Relaxed point defects in AlLiP2Se6 (P-31c)

Each is one defect in a periodic cell, named by the atoms that it adds and removes. Nearby atoms may have rearranged, and its site needn't be the most stable one. Unless it was free, the lattice is the bulk crystal's, which may come from another functional.

One Li vacancy (Al6Li5P12Se36, charge -1), relaxed in r2SCAN+rVV10:
59
Lattice="9.4228 5.4403 0 0 10.8806 0 0 0 13.4122" pbc="T T T"
Se 0.953 1.745 1.674
Se 4.178 3.771 1.674
Se 1.176 5.383 1.675
Se 7.5 5.402 1.691
Se 4.07 7.146 1.692
Se 1.038 9.218 1.691
Se 7.287 9.253 1.705
Se 4.306 10.833 1.674
Se 7.217 12.629 1.678
P 0.003 3.609 2.253
P 6.278 3.647 2.25
P 3.164 9.068 2.259
Al 3.139 5.383 3.349
Li 6.289 7.26 3.344
Al 0.052 0.032 3.353
Li 0.008 7.256 3.358
Al 6.228 10.913 3.353
P 6.304 14.504 4.447
P 0.022 3.653 4.45
P 3.136 9.08 4.455
Se 2.113 3.749 5.033
Se 5.112 5.391 5.005
Se 2.234 7.135 5.003
Se 8.509 7.18 5.02
Se 5.247 9.204 5.04
Se 1.976 10.834 5.026
Se 8.207 10.845 4.997
Se 5.356 12.623 5.024
Se 8.42 14.669 5.022
Se 1.03 1.681 8.375
Se 4.069 3.715 8.39
Se 1.181 5.489 8.395
Se 7.468 5.487 8.388
Se 4.168 7.12 8.371
Se 0.931 9.154 8.388
Se 7.21 9.156 8.384
Se 4.324 10.926 8.389
Se 7.314 12.559 8.379
P 6.275 7.246 8.956
P 3.136 12.685 8.962
P 9.418 12.689 8.97
Li 6.279 3.627 10.059
Al 3.144 5.439 10.059
Li 3.138 9.067 10.059
Li 9.419 9.067 10.059
Al 0.005 10.878 10.057
Al 6.282 10.879 10.058
P 6.281 7.263 11.147
P 3.141 1.82 11.156
P 0.001 7.265 11.162
Se 2.201 3.71 11.741
Se 5.106 5.499 11.731
Se 2.124 7.106 11.727
Se 8.401 7.106 11.719
Se 5.341 9.149 11.738
Se 1.963 10.936 11.733
Se 8.243 10.94 11.735
Se 5.263 12.547 11.724
Se 8.481 14.594 11.747

One Al vacancy (Al5Li6P12Se36, charge +1), loosely relaxed in r2SCAN+rVV10:
59
Lattice="9.4228 5.4403 0 0 10.8806 0 0 0 13.4122" pbc="T T T"
Se 1.156 1.756 1.626
Se 1.193 5.399 1.636
Se 7.414 5.396 1.614
Se 4.003 7.212 1.612
Se 7.339 9.152 1.59
Se 4.214 3.726 1.653
Se 4.292 10.829 1.655
Se 7.341 12.609 1.69
P 2.912 9.116 2.129
P 0.029 3.603 2.154
P 6.324 14.476 2.245
Li 6.162 7.242 3.196
Al 3.185 5.475 3.273
Al 6.26 10.84 3.264
Se 0.054 0.035 3.382
Li 3.259 12.674 3.376
Li 9.37 12.517 3.503
P 3.164 9.039 4.294
P 0.102 3.61 4.351
P 6.301 14.498 4.44
Se 8.514 7.117 4.945
Se 5.267 9.162 4.928
Se 2.166 3.746 4.996
Se 5.11 5.373 5.004
Se 2.229 7.152 4.971
Se 8.207 10.665 5.037
Se 5.421 12.567 5.027
Se 2.126 10.831 5.092
Se 8.413 14.553 5.095
Se 1.046 1.646 8.362
Se 4.084 3.683 8.375
Se 1.199 5.452 8.367
Se 7.488 5.463 8.366
Se 4.182 7.087 8.352
Se 0.945 9.124 8.364
Se 7.227 9.115 8.365
Se 4.339 10.891 8.37
Se 7.328 12.528 8.354
P 0.013 7.214 8.939
P 6.285 7.213 8.944
P 3.154 12.652 8.949
Li 0.013 3.597 10.044
Al 3.156 5.412 10.04
Li 3.155 9.032 10.039
Al 0.02 10.839 10.045
Al 6.296 10.847 10.037
Li 6.299 14.474 10.048
P 0.018 7.23 11.132
P 6.297 7.231 11.138
P 3.16 12.663 11.145
Se 2.218 3.674 11.726
Se 5.12 5.465 11.712
Se 2.138 7.077 11.701
Se 8.422 7.069 11.705
Se 5.356 9.121 11.72
Se 1.98 10.894 11.719
Se 8.258 10.907 11.704
Se 5.285 12.512 11.705
Se 8.512 14.56 11.736

One Al vacancy (Al5Li6P12Se36, charge -1, atomic moments summing to 1.3 μB), loosely relaxed in r2SCAN+rVV10:
59
Lattice="9.4228 5.4403 0 0 10.8806 0 0 0 13.4122" pbc="T T T"
Se 1.024 1.904 1.548
Se 4.111 3.713 1.721
Se 7.421 5.318 1.656
Se 1.158 5.514 1.702
Se 4.16 7.157 1.699
Se 7.327 9.222 1.684
Se 1.062 9.254 1.674
Se 4.319 10.811 1.678
Se 7.184 12.601 1.683
P 0.03 3.689 2.244
P 3.145 9.033 2.249
P 6.261 3.627 2.26
Al 3.154 5.465 3.348
Li 6.44 7.169 3.349
Li 9.415 12.852 3.345
Li 2.99 1.749 3.357
Al 6.263 10.872 3.357
P 3.191 9.09 4.449
P 9.419 9.087 4.449
P 6.254 14.468 4.464
Se 2.111 3.803 5.017
Se 5.116 5.377 5.037
Se 2.233 7.183 5.018
Se 8.549 7.225 5.042
Se 5.32 9.147 5.014
Se 1.97 10.79 5.042
Se 8.269 10.905 4.984
Se 5.246 12.572 5.01
Se 8.3 14.476 5.148
Se 1.032 1.674 8.368
Se 4.073 3.704 8.379
Se 1.177 5.481 8.383
Se 7.468 5.489 8.387
Se 4.174 7.121 8.366
Se 0.923 9.148 8.385
Se 7.217 9.156 8.398
Se 4.326 10.915 8.401
Se 7.302 12.546 8.391
P 6.279 7.247 8.962
P 3.136 12.678 8.961
P 9.413 12.679 8.962
Al 3.146 5.437 10.041
Li 3.136 9.063 10.059
Li 9.419 9.06 10.061
Al 0.003 10.877 10.057
Al 6.283 10.868 10.073
Li 6.279 14.504 10.059
P 3.14 1.822 11.154
P 0.005 7.257 11.156
P 6.278 7.254 11.156
Se 2.203 3.718 11.725
Se 5.097 5.488 11.722
Se 2.13 7.104 11.714
Se 8.399 7.095 11.729
Se 1.962 10.939 11.739
Se 8.25 10.934 11.74
Se 5.26 12.546 11.729
Se 8.49 14.586 11.744
Se 5.337 9.14 11.751

One Al vacancy (Al5Li6P12Se36, charge -3), loosely relaxed in r2SCAN+rVV10:
59
Lattice="9.4228 5.4403 0 0 10.8806 0 0 0 13.4122" pbc="T T T"
Se 0.929 1.849 1.521
Se 7.412 5.316 1.596
Se 1.101 9.186 1.587
Se 4.092 3.685 1.742
Se 1.131 5.525 1.739
Se 4.216 7.154 1.736
Se 7.332 9.249 1.696
Se 4.325 10.795 1.699
Se 7.185 12.613 1.695
P 0.052 3.647 2.229
P 6.254 3.65 2.25
P 3.122 9.019 2.247
Al 3.141 5.456 3.325
Li 2.978 12.597 3.344
Li 6.457 7.152 3.35
Li 0.003 7.456 3.367
Al 6.276 10.872 3.381
P 3.183 9.112 4.468
P 9.39 9.078 4.451
P 6.294 14.462 4.469
Se 2.095 3.791 5.006
Se 5.083 5.353 5.008
Se 2.244 7.179 5.011
Se 5.347 9.087 4.97
Se 8.287 10.937 4.963
Se 5.223 12.582 4.969
Se 8.533 7.235 5.1
Se 2.044 10.78 5.143
Se 8.295 14.609 5.165
Se 1.033 1.68 8.37
Se 4.072 3.706 8.377
Se 1.178 5.486 8.382
Se 7.464 5.49 8.385
Se 4.173 7.126 8.361
Se 0.93 9.15 8.378
Se 7.211 9.161 8.394
Se 4.333 10.919 8.395
Se 7.306 12.55 8.38
P 6.277 7.249 8.962
P 3.138 12.678 8.962
P 9.413 12.686 8.962
Al 3.145 5.439 10.044
Li 6.279 3.626 10.056
Li 3.136 9.066 10.058
Li 9.419 9.065 10.061
Al 0.003 10.876 10.058
Al 6.284 10.877 10.072
P 3.139 1.824 11.155
P 0.005 7.261 11.156
P 6.277 7.256 11.156
Se 2.205 3.719 11.734
Se 5.096 5.491 11.728
Se 2.13 7.101 11.719
Se 8.397 7.103 11.731
Se 1.964 10.937 11.74
Se 8.251 10.937 11.744
Se 5.259 12.552 11.734
Se 8.48 14.585 11.747
Se 5.337 9.144 11.753

One Al vacancy (Al5Li6P12Se36, charge -2, atomic moments summing to 0.6 μB), loosely relaxed in r2SCAN+rVV10:
59
Lattice="9.4228 5.4403 0 0 10.8806 0 0 0 13.4122" pbc="T T T"
Se 0.981 1.885 1.557
Se 7.429 5.312 1.618
Se 1.091 9.147 1.603
Se 4.113 3.694 1.729
Se 1.148 5.528 1.713
Se 4.203 7.144 1.736
Se 7.334 9.238 1.686
Se 4.316 10.796 1.697
Se 7.19 12.604 1.68
P 0.045 3.679 2.24
P 6.27 3.63 2.256
P 3.132 9.009 2.251
Al 3.133 5.454 3.339
Li 6.441 7.168 3.348
Li 0.005 7.433 3.367
Al 6.272 10.872 3.371
Li 2.985 12.601 3.362
P 3.183 9.089 4.463
P 9.395 9.101 4.452
P 6.29 14.475 4.465
Se 2.099 3.783 5.016
Se 5.088 5.357 5.014
Se 2.235 7.174 5.026
Se 5.336 9.111 4.988
Se 8.277 10.942 4.962
Se 5.238 12.592 4.987
Se 8.493 7.269 5.079
Se 2.002 10.759 5.094
Se 8.316 14.6 5.145
Se 1.031 1.677 8.37
Se 4.072 3.706 8.377
Se 1.176 5.483 8.379
Se 7.464 5.49 8.387
Se 4.174 7.124 8.364
Se 0.924 9.15 8.382
Se 7.212 9.161 8.399
Se 4.33 10.919 8.397
Se 7.304 12.552 8.385
P 6.278 7.249 8.962
P 3.136 12.68 8.96
P 9.412 12.681 8.961
Al 3.143 5.438 10.04
Li 6.278 3.625 10.057
Li 3.136 9.066 10.057
Li 9.419 9.064 10.061
Al 0.002 10.876 10.057
Al 6.284 10.875 10.074
P 3.139 1.824 11.154
P 0.005 7.258 11.155
P 6.278 7.257 11.157
Se 2.204 3.718 11.73
Se 5.096 5.49 11.722
Se 2.131 7.102 11.712
Se 8.398 7.1 11.73
Se 1.963 10.939 11.738
Se 8.251 10.935 11.742
Se 5.259 12.549 11.733
Se 8.485 14.585 11.743
Se 5.336 9.143 11.752

One P vacancy (Al6Li6P11Se36, charge +1), loosely relaxed in r2SCAN+rVV10:
59
Lattice="9.4228 5.4403 0 0 10.8806 0 0 0 13.4122" pbc="T T T"
Se 1.329 5.439 1.625
Se 3.923 7.125 1.616
Se 7.121 9.315 1.631
Se 4.458 10.706 1.621
Se 4.196 3.747 1.71
Se 1.007 9.482 1.69
Se 7.254 12.599 1.692
Se 7.504 5.399 1.793
Se 0.054 3.429 1.961
P 3.133 9.064 2.253
P 6.321 14.477 2.288
Li 0.051 7.206 3.271
Li 6.243 7.259 3.314
Al 3.146 5.392 3.404
Al 6.354 10.863 3.424
Li 3.367 12.621 3.423
Al 9.367 16.023 3.634
P 0.061 3.528 4.299
P 3.172 9.045 4.455
P 6.266 14.469 4.488
Se 8.479 7.123 4.929
Se 8.374 10.734 4.944
Se 2.139 3.638 4.957
Se 2.198 7.167 5.037
Se 5.273 9.146 5.046
Se 2.011 10.836 5.033
Se 5.101 5.361 5.069
Se 5.375 12.539 5.072
Se 8.359 14.46 5.187
Se 7.319 12.53 8.349
Se 1.032 1.658 8.365
Se 4.071 3.701 8.365
Se 1.196 5.469 8.369
Se 7.479 5.471 8.375
Se 4.18 7.103 8.365
Se 0.936 9.143 8.372
Se 7.22 9.138 8.372
Se 4.326 10.905 8.371
P 0.002 7.228 8.937
P 6.288 7.229 8.948
P 3.142 12.669 8.941
Li 0.005 3.612 10.042
Al 3.149 5.427 10.042
Li 3.138 9.054 10.035
Al 0.007 10.862 10.05
Al 6.287 10.86 10.038
Li 6.285 14.492 10.035
P 0.004 7.247 11.132
P 6.287 7.245 11.143
P 3.153 12.688 11.135
Se 2.211 3.694 11.726
Se 5.11 5.478 11.718
Se 2.127 7.104 11.692
Se 8.411 7.095 11.722
Se 5.336 9.134 11.705
Se 1.964 10.936 11.725
Se 8.252 10.923 11.713
Se 5.277 12.533 11.701
Se 8.485 14.575 11.725

One P vacancy (Al6Li6P11Se36, charge -1), loosely relaxed in r2SCAN+rVV10:
59
Lattice="9.4228 5.4403 0 0 10.8806 0 0 0 13.4122" pbc="T T T"
Se 3.757 7.226 1.469
Se 7.256 12.575 1.62
Se 4.205 3.73 1.716
Se 7.433 5.395 1.703
Se 1.779 5.908 1.674
Se 0.906 9.419 1.735
Se 4.332 10.814 1.717
Se 7.445 9.123 1.996
Se 0.83 1.985 2.104
P 6.323 14.453 2.23
P 3.003 9.198 2.306
Li 0.059 7.26 3.325
Al 6.381 10.827 3.379
Li 3.074 1.822 3.452
Al 9.382 5.549 3.481
Li 6.305 7.184 3.454
Al 3.085 5.136 3.61
P 9.16 8.827 3.676
P 6.308 14.437 4.432
P 3.125 9.057 4.516
Se 8.424 10.755 4.758
Se 1.851 3.648 4.935
Se 5.109 5.334 5.03
Se 8.388 7.195 5.024
Se 5.236 9.156 5.048
Se 5.347 12.552 4.995
Se 8.399 14.562 5.043
Se 2.223 7.143 5.097
Se 1.967 10.811 5.138
Se 7.313 12.553 8.344
Se 1.031 1.685 8.384
Se 4.067 3.719 8.368
Se 1.184 5.489 8.357
Se 7.471 5.497 8.381
Se 4.185 7.132 8.363
Se 0.926 9.168 8.377
Se 7.216 9.172 8.385
Se 4.324 10.931 8.393
P 9.418 12.69 8.931
P 3.138 1.814 8.962
P 6.288 7.26 8.959
Li 6.282 3.63 10.038
Al 3.138 5.449 10.026
Li 3.139 9.092 10.04
Al 0.003 0.009 10.059
Li 0.006 3.637 10.051
Al 6.29 10.891 10.053
P 9.421 12.71 11.122
P 3.152 1.838 11.156
P 6.298 7.268 11.155
Se 2.213 3.729 11.736
Se 5.1 5.508 11.715
Se 2.128 7.149 11.656
Se 8.417 7.111 11.735
Se 5.365 9.159 11.749
Se 8.259 10.943 11.721
Se 1.962 10.965 11.744
Se 5.276 12.563 11.722
Se 8.484 14.594 11.727

One P vacancy (Al6Li6P11Se36, charge -3), loosely relaxed in r2SCAN+rVV10:
59
Lattice="9.4228 5.4403 0 0 10.8806 0 0 0 13.4122" pbc="T T T"
Se 4.148 3.796 1.605
Se 7.473 5.384 1.605
Se 7.223 12.607 1.574
Se 4.093 7.203 1.748
Se 1.027 9.225 1.767
Se 4.311 10.839 1.78
Se 0.879 1.881 1.934
Se 1.071 5.291 1.86
Se 7.436 9.145 1.923
P 6.28 14.498 2.135
P 3.14 9.075 2.352
Al 3.002 5.391 3.327
Li 0.002 7.183 3.324
P 9.414 9.078 3.348
Al 6.409 10.814 3.345
Li 3.07 1.863 3.353
Al 9.405 5.588 3.38
Li 6.35 7.29 3.37
P 6.286 14.505 4.348
P 3.146 9.084 4.564
Se 1.952 3.749 4.78
Se 8.52 7.313 4.832
Se 8.369 10.752 4.766
Se 5.102 5.379 4.93
Se 5.339 12.611 4.923
Se 8.384 14.614 4.949
Se 2.222 7.16 5.094
Se 5.258 9.214 5.115
Se 1.945 10.846 5.108
Se 1.027 1.679 8.369
Se 4.057 3.718 8.375
Se 1.188 5.485 8.377
Se 7.467 5.496 8.377
Se 4.172 7.125 8.37
Se 0.933 9.155 8.379
Se 7.211 9.163 8.383
Se 4.317 10.924 8.381
Se 7.319 12.55 8.359
P 0 7.244 8.958
P 6.278 7.252 8.962
P 3.131 12.687 8.961
Li 6.277 3.628 10.048
Al 3.138 5.441 10.06
Al 9.42 5.44 10.056
Li 3.136 9.069 10.068
Li 9.421 9.069 10.058
Al 6.279 10.883 10.057
P 3.139 1.828 11.155
P 6.287 7.259 11.158
P 9.419 12.7 11.153
Se 5.104 5.497 11.74
Se 2.116 7.103 11.736
Se 8.409 7.106 11.733
Se 8.239 10.936 11.734
Se 1.954 10.95 11.744
Se 5.262 12.557 11.731
Se 8.478 14.587 11.747
Se 2.198 3.714 11.751
Se 5.354 9.15 11.754

One P vacancy (Al6Li6P11Se36, charge -5), loosely relaxed in r2SCAN+rVV10:
59
Lattice="9.4228 5.4403 0 0 10.8806 0 0 0 13.4122" pbc="T T T"
Se 4.159 3.79 1.643
Se 7.488 5.367 1.622
Se 7.236 12.602 1.627
Se 4.081 7.191 1.785
Se 1.026 9.207 1.801
Se 4.311 10.83 1.803
Se 0.874 1.893 1.938
Se 1.069 5.296 1.898
Se 7.444 9.152 1.952
P 6.287 14.494 2.172
P 3.14 9.071 2.383
Li 3.067 1.864 3.354
Al 2.999 5.379 3.369
Al 9.418 5.59 3.391
Li 0.016 7.175 3.382
Li 6.357 7.29 3.387
P 9.422 9.074 3.376
Al 6.411 10.815 3.383
P 6.289 14.505 4.381
P 3.14 9.093 4.593
Se 1.955 3.728 4.805
Se 8.518 7.312 4.845
Se 8.373 10.737 4.805
Se 5.327 12.611 4.929
Se 5.104 5.379 4.962
Se 8.385 14.619 4.986
Se 2.218 7.169 5.13
Se 1.948 10.868 5.101
Se 5.249 9.219 5.15
Se 7.511 5.494 8.386
Se 4.156 7.121 8.394
Se 7.176 9.158 8.419
P 9.408 12.662 8.372
Se 1.023 1.867 8.541
Se 4.17 3.647 8.524
Se 1.218 5.224 8.472
Se 1.199 9.416 8.527
Se 7.053 12.462 8.456
Se 4.191 10.864 8.575
P 6.276 7.227 8.946
P 3.124 1.819 9.127
Al 3.073 5.428 10.039
Al 0.091 10.877 10.045
Al 6.259 10.904 10.104
Li 6.338 14.43 10.07
Li 3.075 9.092 10.194
Li 9.421 9.142 10.153
P 9.416 12.71 10.657
P 6.287 7.24 11.149
P 3.138 1.851 11.329
Se 2.037 7.123 11.569
Se 8.28 11.016 11.605
Se 8.515 14.54 11.552
Se 5.093 5.489 11.71
Se 8.404 7.101 11.731
Se 5.355 9.123 11.778
Se 2.225 3.75 11.885
Se 1.933 11.011 11.931
Se 5.253 12.531 11.88

One P vacancy (Al6Li6P11Se36, charge -2, atomic moments summing to 0.6 μB), loosely relaxed in r2SCAN+rVV10:
59
Lattice="9.4228 5.4403 0 0 10.8806 0 0 0 13.4122" pbc="T T T"
Se 4.173 3.778 1.602
Se 1.267 5.559 1.595
Se 7.238 12.582 1.626
Se 7.486 5.374 1.674
Se 4.135 7.227 1.713
Se 1.038 9.252 1.761
Se 4.318 10.861 1.78
Se 7.528 9.181 2.046
Se 0.826 1.892 2.089
P 6.289 14.472 2.188
P 3.156 9.09 2.337
Al 3.002 5.359 3.282
Li 0.034 7.12 3.284
Li 3.069 1.837 3.401
Al 9.404 5.469 3.446
Li 6.279 7.216 3.439
Al 6.347 10.847 3.411
P 9.218 8.822 3.693
P 6.262 14.476 4.393
P 3.144 9.055 4.542
Se 1.891 3.763 4.775
Se 8.346 10.706 4.834
Se 5.031 5.335 4.959
Se 8.432 7.159 5.003
Se 5.301 12.598 4.988
Se 8.363 14.542 5.007
Se 2.217 7.121 5.052
Se 5.244 9.184 5.13
Se 1.951 10.801 5.134
Se 1.033 1.704 8.38
Se 4.066 3.735 8.377
Se 1.192 5.503 8.382
Se 7.474 5.513 8.392
Se 4.184 7.141 8.379
Se 0.932 9.177 8.386
Se 7.225 9.181 8.384
Se 4.332 10.95 8.398
Se 7.322 12.571 8.366
P 3.138 1.828 8.969
P 0.003 7.263 8.961
P 6.289 7.277 8.97
Al 0.011 0.024 10.067
Li 6.283 3.649 10.056
Li 0.006 3.652 10.065
Al 3.143 5.461 10.059
Li 3.142 9.099 10.062
Al 6.298 10.898 10.063
P 3.148 1.851 11.163
P 0.01 7.282 11.156
P 6.298 7.29 11.166
Se 5.11 5.528 11.738
Se 2.136 7.147 11.711
Se 8.418 7.127 11.741
Se 8.257 10.956 11.737
Se 5.273 12.57 11.727
Se 8.493 14.609 11.749
Se 2.208 3.736 11.756
Se 5.365 9.178 11.771
Se 1.965 10.974 11.759

One P vacancy (Al6Li6P11Se36, charge -6, atomic moments summing to 0.6 μB), loosely relaxed in r2SCAN+rVV10:
59
Lattice="9.4228 5.4403 0 0 10.8806 0 0 0 13.4122" pbc="T T T"
Se 4.157 3.819 1.621
Se 7.498 5.367 1.599
Se 7.239 12.59 1.595
Se 4.129 7.222 1.804
Se 1.033 9.164 1.826
Se 4.264 10.859 1.826
Se 0.875 1.824 1.895
Se 1.129 5.335 1.861
Se 7.378 9.171 1.912
P 6.293 14.488 2.147
P 3.145 9.075 2.405
Li 3.022 1.891 3.346
P 0.001 3.635 3.374
Al 3.008 5.39 3.37
Al 9.409 5.587 3.385
Li 0.021 7.13 3.383
Li 6.401 7.315 3.379
Al 6.418 10.816 3.386
P 6.292 14.502 4.354
P 3.145 9.098 4.613
Se 2.023 3.76 4.835
Se 8.331 10.793 4.846
Se 5.161 5.407 4.935
Se 8.51 7.25 4.88
Se 5.281 12.64 4.899
Se 8.385 14.566 4.964
Se 2.225 7.163 5.146
Se 1.923 10.868 5.115
Se 5.259 9.222 5.174
Se 7.503 5.48 8.378
Se 4.162 7.122 8.391
Se 7.181 9.152 8.414
P 9.397 12.654 8.366
Se 1.023 1.868 8.542
Se 4.176 3.646 8.526
Se 1.209 5.221 8.477
Se 1.206 9.407 8.536
Se 7.038 12.459 8.461
Se 4.187 10.867 8.581
P 6.281 7.222 8.95
P 3.124 1.823 9.133
Al 3.081 5.426 10.042
Al 0.082 10.884 10.044
Al 6.26 10.887 10.114
Li 6.332 14.427 10.08
Li 3.079 9.097 10.203
Li 9.419 9.135 10.16
P 9.411 12.707 10.648
P 6.286 7.24 11.151
P 3.132 1.854 11.334
Se 8.516 14.541 11.545
Se 2.035 7.123 11.556
Se 8.285 11.01 11.607
Se 5.094 5.489 11.723
Se 8.399 7.105 11.746
Se 5.344 9.119 11.788
Se 2.218 3.755 11.891
Se 1.924 11.009 11.926
Se 5.247 12.518 11.884

One Se vacancy (Al6Li6P12Se35, charge -2), loosely relaxed in r2SCAN+rVV10:
59
Lattice="9.4228 5.4403 0 0 10.8806 0 0 0 13.4122" pbc="T T T"
Se 7.175 12.544 1.624
Se 4.196 7.114 1.687
Se 1.064 9.358 1.724
Se 4.365 10.752 1.678
Se 3.757 3.468 1.779
P 6.127 3.657 1.777
Se 1.033 5.525 1.81
Se 7.969 5.766 1.835
Se 7.351 9.19 1.753
P 0.117 3.475 2.139
P 3.181 8.995 2.224
Al 3.08 5.358 3.225
Li 6.438 7.233 3.341
Al 6.364 10.882 3.305
Li 9.324 12.724 3.32
Li 3.24 12.602 3.5
Al 9.348 16.195 3.619
P 6.225 3.647 4.036
P 0.013 3.627 4.352
P 3.185 9.035 4.429
Se 5.088 5.367 4.819
Se 5.387 12.635 4.881
Se 2.209 7.173 5.012
Se 5.271 9.21 5.044
Se 1.982 10.834 5.015
Se 8.252 10.814 5.023
Se 8.255 14.515 4.983
Se 2.078 3.806 5.066
Se 8.554 7.224 5.189
Se 1.035 1.683 8.391
Se 4.073 3.725 8.407
Se 1.18 5.503 8.397
Se 7.457 5.488 8.41
Se 4.174 7.117 8.387
Se 0.91 9.172 8.408
Se 7.205 9.165 8.41
Se 4.328 10.943 8.412
Se 7.307 12.564 8.397
P 3.135 1.819 8.989
P 6.277 7.254 8.987
P 9.412 12.695 8.987
Li 6.279 3.633 10.093
Al 3.132 5.445 10.078
Al 9.413 5.456 10.088
Li 3.132 9.078 10.082
Li 9.417 9.074 10.06
Al 6.286 10.886 10.09
P 3.139 1.842 11.181
P 6.284 7.268 11.182
P 9.418 12.71 11.182
Se 2.12 7.122 11.745
Se 8.408 7.128 11.743
Se 8.25 10.933 11.746
Se 2.181 3.727 11.751
Se 5.099 5.504 11.758
Se 5.338 9.154 11.768
Se 1.949 10.969 11.774
Se 5.26 12.559 11.757
Se 8.485 14.6 11.781

One Se vacancy (Al6Li6P12Se35, charge -4), loosely relaxed in r2SCAN+rVV10:
59
Lattice="9.4228 5.4403 0 0 10.8806 0 0 0 13.4122" pbc="T T T"
Se 4.194 7.123 1.687
Se 1.05 9.358 1.75
Se 4.363 10.754 1.672
Se 7.196 12.526 1.651
Se 3.772 3.466 1.759
P 6.138 3.634 1.759
Se 1.025 5.53 1.818
Se 7.352 9.181 1.758
Se 7.968 5.771 1.862
P 0.121 3.47 2.123
P 3.173 9.002 2.226
Al 3.083 5.353 3.213
Al 6.365 10.877 3.311
Li 9.327 12.721 3.345
Li 6.447 7.234 3.358
Li 3.25 12.599 3.482
Al 9.346 16.184 3.642
P 6.227 3.637 4.018
P 0.024 3.622 4.337
P 3.189 9.04 4.429
Se 5.088 5.355 4.81
Se 5.38 12.634 4.876
Se 2.092 3.797 5.041
Se 2.22 7.174 5.004
Se 1.991 10.843 5.018
Se 8.261 10.8 5.025
Se 8.239 14.505 5.003
Se 5.271 9.216 5.061
Se 8.579 7.232 5.212
Se 0.86 9.153 8.227
Se 1.209 5.498 8.282
Se 7.312 12.506 8.255
Se 7.441 5.515 8.396
Se 4.174 7.132 8.39
Se 7.199 9.188 8.454
Se 1.111 1.674 8.559
Se 4.022 3.656 8.55
Se 4.289 10.989 8.606
P 9.407 12.673 8.821
P 6.269 7.282 9.006
P 3.134 1.808 9.485
Li 6.234 3.629 9.956
Li 3.07 9.147 10.024
Li 0.079 3.587 10.051
Al 3.108 5.434 10.079
Al 0.013 10.828 10.058
Al 6.271 10.973 10.15
P 9.409 12.705 11.026
P 6.286 7.295 11.21
Se 2.111 7.248 11.593
Se 1.76 10.678 11.648
Se 8.375 10.869 11.614
Se 5.565 12.753 11.637
Se 8.323 14.511 11.592
Se 2.109 3.926 11.693
Se 8.416 7.079 11.732
P 3.171 1.849 11.765
Se 5.093 5.532 11.75
Se 5.317 9.184 11.773

One Se vacancy (Al6Li6P12Se35, charge -1, atomic moments summing to 0.6 μB), loosely relaxed in r2SCAN+rVV10:
59
Lattice="9.4228 5.4403 0 0 10.8806 0 0 0 13.4122" pbc="T T T"
Se 7.236 12.543 1.648
Se 3.944 3.636 1.722
Se 1.081 5.477 1.743
Se 4.119 7.174 1.682
Se 7.345 9.166 1.722
Se 1.036 9.384 1.709
Se 4.36 10.812 1.682
Se 7.706 5.598 1.829
P 6.236 3.616 1.997
P 0.106 3.467 2.122
P 3.166 9.068 2.247
Al 3.082 5.414 3.273
Al 6.354 10.849 3.324
Li 9.366 12.683 3.327
Li 6.348 7.254 3.356
Li 3.269 12.654 3.446
Al 9.345 16.153 3.58
P 6.227 3.622 4.228
P 0.036 3.603 4.311
P 3.165 9.063 4.444
Se 5.087 5.369 4.92
Se 5.365 12.598 4.943
Se 2.105 3.778 5.019
Se 2.197 7.18 5.014
Se 5.261 9.203 5.046
Se 8.272 10.773 4.993
Se 1.976 10.856 5.014
Se 8.294 14.516 5.037
Se 8.534 7.187 5.08
Se 1.032 1.684 8.386
Se 4.069 3.728 8.396
Se 1.187 5.504 8.4
Se 7.46 5.492 8.405
Se 4.17 7.122 8.387
Se 0.918 9.168 8.396
Se 7.202 9.163 8.402
Se 4.324 10.94 8.403
Se 7.306 12.566 8.383
P 3.135 1.82 8.976
P 6.274 7.253 8.982
P 9.411 12.696 8.976
Li 6.275 3.636 10.077
Al 3.142 5.446 10.078
Al 9.418 5.451 10.074
Li 3.133 9.078 10.075
Li 9.417 9.078 10.058
Al 6.286 10.89 10.076
P 3.141 1.842 11.168
P 6.281 7.27 11.177
P 9.416 12.712 11.17
Se 2.185 3.725 11.75
Se 2.117 7.121 11.735
Se 8.408 7.125 11.731
Se 8.247 10.939 11.741
Se 5.262 12.561 11.739
Se 5.106 5.503 11.761
Se 5.34 9.16 11.754
Se 1.953 10.967 11.755
Se 8.478 14.602 11.762

One Se vacancy (Al6Li6P12Se35, charge -3, atomic moments summing to 0.6 μB), loosely relaxed in r2SCAN+rVV10:
59
Lattice="9.4228 5.4403 0 0 10.8806 0 0 0 13.4122" pbc="T T T"
Se 7.194 12.528 1.645
Se 4.197 7.11 1.688
Se 1.058 9.351 1.744
Se 4.364 10.749 1.674
Se 3.772 3.463 1.767
P 6.136 3.636 1.775
Se 1.037 5.529 1.814
Se 7.353 9.187 1.756
Se 7.98 5.771 1.851
P 0.122 3.474 2.131
P 3.179 8.992 2.227
Al 3.084 5.351 3.222
Li 6.446 7.23 3.347
Al 6.367 10.876 3.311
Li 9.332 12.718 3.336
Li 3.249 12.594 3.491
Al 9.35 16.188 3.633
P 6.231 3.636 4.033
P 0.024 3.617 4.345
P 3.19 9.033 4.431
Se 5.091 5.356 4.817
Se 5.385 12.63 4.885
Se 2.217 7.17 5.012
Se 1.989 10.832 5.02
Se 8.262 10.8 5.024
Se 8.252 14.507 4.996
Se 2.091 3.795 5.053
Se 5.275 9.208 5.056
Se 8.571 7.224 5.207
Se 1.195 5.51 8.333
Se 0.878 9.171 8.318
Se 7.31 12.532 8.318
Se 7.448 5.504 8.41
Se 4.17 7.129 8.387
Se 7.199 9.178 8.427
Se 1.067 1.686 8.478
Se 4.045 3.694 8.481
Se 4.299 10.972 8.513
P 9.407 12.689 8.899
P 6.269 7.27 8.995
P 3.129 1.822 9.242
Li 0.04 3.616 10.047
Li 6.246 3.618 10.021
Al 3.116 5.452 10.075
Li 3.09 9.132 10.05
Al -0.001 10.868 10.082
Al 6.278 10.922 10.112
P 9.41 12.71 11.1
P 6.276 7.286 11.194
P 3.147 1.851 11.478
Se 2.129 3.858 11.706
Se 8.4 7.111 11.738
Se 2.108 7.208 11.67
Se 1.847 10.805 11.701
Se 8.327 10.895 11.674
Se 5.442 12.647 11.681
Se 8.383 14.55 11.689
Se 5.089 5.524 11.752
Se 5.323 9.173 11.771
